Relaxed surfaces of AgZn3 (Pmm2)

Miller indices refer to the conventional cell with roughly a = 2.8 Å, b = 4.4 Å, c = 4.8 Å. A slab's termination, or an adsorbate's site, needn't be the most stable one. Unless it was free, the lattice is the bulk crystal's, which may come from another functional.

A (101) slab (6 Ag and 18 Zn atoms), relaxed in r2SCAN with the first 8 atoms held:
24
Lattice="4.3572 0 0 0 5.5881 0 0 0 27.4341" pbc="T T F"
Ag 0 1.293 12.087
Zn 0 4.077 12.081
Zn 2.179 2.698 12.913
Zn 2.179 5.438 12.881
Zn 0 2.643 14.521
Ag 0 5.448 14.528
Zn 2.179 4.005 15.321
Zn 2.179 1.265 15.353
Ag 0 4.147 7.242
Zn 0 1.324 7.381
Zn 2.179 2.695 7.757
Zn 2.179 5.553 7.813
Ag 0 2.746 9.697
Zn 0 5.487 9.679
Zn 2.179 1.273 10.331
Zn 2.179 4.14 10.46
Zn 0 1.229 16.999
Ag 0 4.022 17.033
Zn 2.179 5.45 17.631
Zn 2.179 2.579 17.708
Ag 0 2.579 19.563
Zn 0 5.391 19.624
Zn 2.179 1.144 20.018
Zn 2.179 4.043 19.985

A (001) slab (3 Ag and 9 Zn atoms), relaxed in r2SCAN with the first 4 atoms held:
12
Lattice="2.8304 0 0 0 4.3572 0 0 0 27.2757" pbc="T T F"
Zn 1.415 2.179 12.018
Ag 0 0 12.86
Zn 0 2.179 14.49
Zn 1.415 0 15.257
Zn 1.415 2.179 7.385
Ag 0 0 7.955
Zn 0 2.179 9.752
Zn 1.415 0 10.386
Zn 1.415 2.179 16.915
Ag 0 0 17.587
Zn 0 2.179 19.603
Zn 1.415 0 19.907

A (010) slab (4 Ag and 12 Zn atoms), relaxed in r2SCAN with the first 8 atoms held:
16
Lattice="2.8304 0 0 0 4.8183 0 0 0 29.6503" pbc="T T F"
Zn 1.415 2.414 11.557
Ag 0 4.811 11.557
Zn 1.415 0.835 13.736
Zn 0 3.182 13.736
Zn 1.415 2.414 15.914
Ag 0 4.811 15.914
Zn 1.415 0.835 18.093
Zn 0 3.182 18.093
Zn 1.415 2.404 7.113
Ag 0 4.804 7.15
Zn 1.415 0.836 9.341
Zn 0 3.173 9.367
Zn 1.415 2.411 20.282
Ag 0 4.812 20.293
Zn 1.415 0.826 22.582
Zn 0 3.169 22.555

A (100) slab (12 Ag and 36 Zn atoms), relaxed in r2SCAN:
48
Lattice="4.3572 0 0 0 9.6365 0 0 0 31.3825" pbc="T T F"
Ag 0 0.021 7.308
Zn 2.179 1.441 7.628
Zn 2.179 8.514 8.237
Zn 0 2.48 8.481
Zn 0 7.28 8.702
Zn 2.179 3.791 8.793
Zn 2.179 6.385 9.773
Ag 0 4.835 9.89
Ag 0 0.078 10.099
Zn 2.179 1.549 10.365
Zn 2.179 8.686 11.345
Zn 0 7.195 11.416
Zn 0 2.509 11.468
Zn 2.179 4.059 11.489
Zn 2.179 6.49 12.836
Ag 0 0.062 12.854
Ag 0 4.877 12.863
Zn 2.179 1.694 13.01
Zn 0 2.502 14.323
Zn 2.179 4.062 14.318
Zn 0 7.272 14.258
Zn 2.179 8.82 14.257
Ag 0 0.081 15.654
Zn 2.179 1.691 15.728
Ag 0 4.9 15.729
Zn 2.179 6.509 15.655
Zn 0 2.454 17.124
Zn 2.179 4.002 17.126
Zn 0 7.32 17.06
Zn 2.179 8.88 17.064
Zn 2.179 6.513 18.373
Ag 0 0.058 18.519
Zn 2.179 1.672 18.547
Ag 0 4.88 18.528
Zn 0 7.328 19.915
Zn 2.179 8.877 19.893
Zn 0 2.376 19.967
Zn 2.179 3.867 20.038
Zn 2.179 6.368 21.017
Ag 0 4.897 21.283
Ag 0 0.017 21.492
Zn 2.179 1.567 21.61
Zn 2.179 8.609 22.589
Zn 0 2.462 22.68
Zn 0 7.298 22.901
Zn 2.179 3.695 23.146
Zn 2.179 6.259 23.755
Ag 0 4.839 24.074
